Relaxed structures from a DFT study of Ru(Me-amd)2(CO)2 adsorbed on Ru(0001) precovered with 5.0 O per nm²

They can include metastable forms and reference structures, such as a clean host or a free molecule. Learned potentials proposed many of the starting structures, and made any amorphous part.

A slab (C10H18N4O10Ru101), relaxed in rev-vdW-DF2 with the first 50 atoms held:
143
Lattice="13.5531 0 0 -6.7765 11.7373 0 0 0 30" pbc="T T F"
Ru 0 1.565 6
Ru 2.711 1.565 6
Ru 5.421 1.565 6
Ru 8.132 1.565 6
Ru 10.842 1.565 6
Ru -1.355 3.912 6
Ru 1.355 3.912 6
Ru 4.066 3.912 6
Ru 6.777 3.912 6
Ru 9.487 3.912 6
Ru -2.711 6.26 6
Ru 0 6.26 6
Ru 2.711 6.26 6
Ru 5.421 6.26 6
Ru 8.132 6.26 6
Ru -4.066 8.607 6
Ru -1.355 8.607 6
Ru 1.355 8.607 6
Ru 4.066 8.607 6
Ru 6.776 8.607 6
Ru -5.421 10.955 6
Ru -2.711 10.955 6
Ru 0 10.955 6
Ru 2.711 10.955 6
Ru 5.421 10.955 6
Ru 1.355 0.782 8.138
Ru 4.066 0.782 8.138
Ru 6.777 0.782 8.138
Ru 9.487 0.782 8.138
Ru 12.198 0.782 8.138
Ru 0 3.13 8.138
Ru 2.711 3.13 8.138
Ru 5.421 3.13 8.138
Ru 8.132 3.13 8.138
Ru 10.843 3.13 8.138
Ru -1.355 5.477 8.138
Ru 1.355 5.477 8.138
Ru 4.066 5.477 8.138
Ru 6.777 5.477 8.138
Ru 9.487 5.477 8.138
Ru -2.711 7.825 8.138
Ru 0 7.825 8.138
Ru 2.711 7.825 8.138
Ru 5.421 7.825 8.138
Ru 8.132 7.825 8.138
Ru -4.066 10.172 8.138
Ru -1.355 10.172 8.138
Ru 1.355 10.172 8.138
Ru 4.066 10.172 8.138
Ru 6.777 10.172 8.138
Ru 0.006 1.562 10.241
Ru 8.144 6.249 10.242
Ru -2.712 10.961 10.235
Ru 2.72 1.541 10.31
Ru 5.42 1.548 10.267
Ru 10.85 1.542 10.296
Ru 8.13 1.555 10.253
Ru -1.331 3.919 10.292
Ru 1.342 3.922 10.297
Ru 4.077 3.923 10.282
Ru 6.773 3.92 10.297
Ru 9.486 3.936 10.297
Ru -2.714 6.25 10.257
Ru 0.003 6.243 10.291
Ru 2.709 6.275 10.257
Ru 5.427 6.254 10.306
Ru -4.064 8.609 10.31
Ru -1.362 8.618 10.285
Ru 1.38 8.598 10.283
Ru 4.055 8.602 10.257
Ru 6.782 8.593 10.282
Ru -5.403 10.96 10.289
Ru -0.011 10.974 10.307
Ru 2.726 10.961 10.287
Ru 5.412 10.963 10.298
Ru 2.726 3.109 12.315
Ru 10.84 3.147 12.316
Ru 0.022 7.888 12.321
Ru 1.301 10.147 12.328
Ru 6.842 10.139 12.326
Ru 9.578 0.745 12.406
Ru 12.13 0.738 12.407
Ru 1.391 0.765 12.382
Ru 4.024 0.796 12.447
Ru 6.801 0.775 12.44
Ru 0.009 3.214 12.403
Ru 5.402 3.218 12.406
Ru 8.172 3.161 12.363
Ru -1.269 5.429 12.41
Ru 1.292 5.432 12.407
Ru 4.138 5.411 12.406
Ru 6.71 5.442 12.402
Ru 9.476 5.428 12.435
Ru -2.679 7.841 12.379
Ru 2.669 7.85 12.447
Ru 5.453 7.838 12.377
Ru 8.098 7.908 12.404
Ru -4.125 10.119 12.408
Ru -1.282 10.098 12.407
Ru 4.073 10.257 12.411
O -0.014 1.572 13.553
O 8.259 1.6 13.61
O 5.407 1.657 13.627
O 2.713 6.154 13.584
O -2.627 6.271 13.594
O 8.043 6.308 13.601
O 4.128 8.672 13.599
O -2.7 10.835 13.595
H 8.738 4.153 15.249
H 10.304 3.317 15.302
H 6.884 3.309 15.784
H 7.06 1.543 15.877
C 9.616 3.963 15.879
H 10.127 4.919 16.055
C 6.986 2.462 16.484
H 6.059 2.396 17.075
C 9.225 3.29 17.154
N 8.109 2.604 17.371
H -1.943 4.433 17.627
H -1.543 2.787 18.189
H 7.089 5.205 18.248
N 9.961 3.284 18.277
C 11.347 3.656 18.363
O 3.051 11.224 18.816
C 9.387 0.535 19.034
H 4.374 3.584 19.078
H -1.035 11.712 19.238
Ru 8.598 2.195 19.404
H -1.987 4.044 19.368
C 7.11 5.139 19.353
H 6.195 5.62 19.733
H 7.974 5.724 19.7
N 7.235 3.778 19.802
N 6.677 1.691 20.031
C 6.211 2.94 19.985
C 4.773 3.349 20.077
C 5.928 0.477 20.205
H 4.155 2.553 20.508
H 4.956 0.652 20.691
H 4.665 4.248 20.698
H -0.276 11.514 20.832
C 9.346 2.185 21.117
O 9.851 2.214 22.16
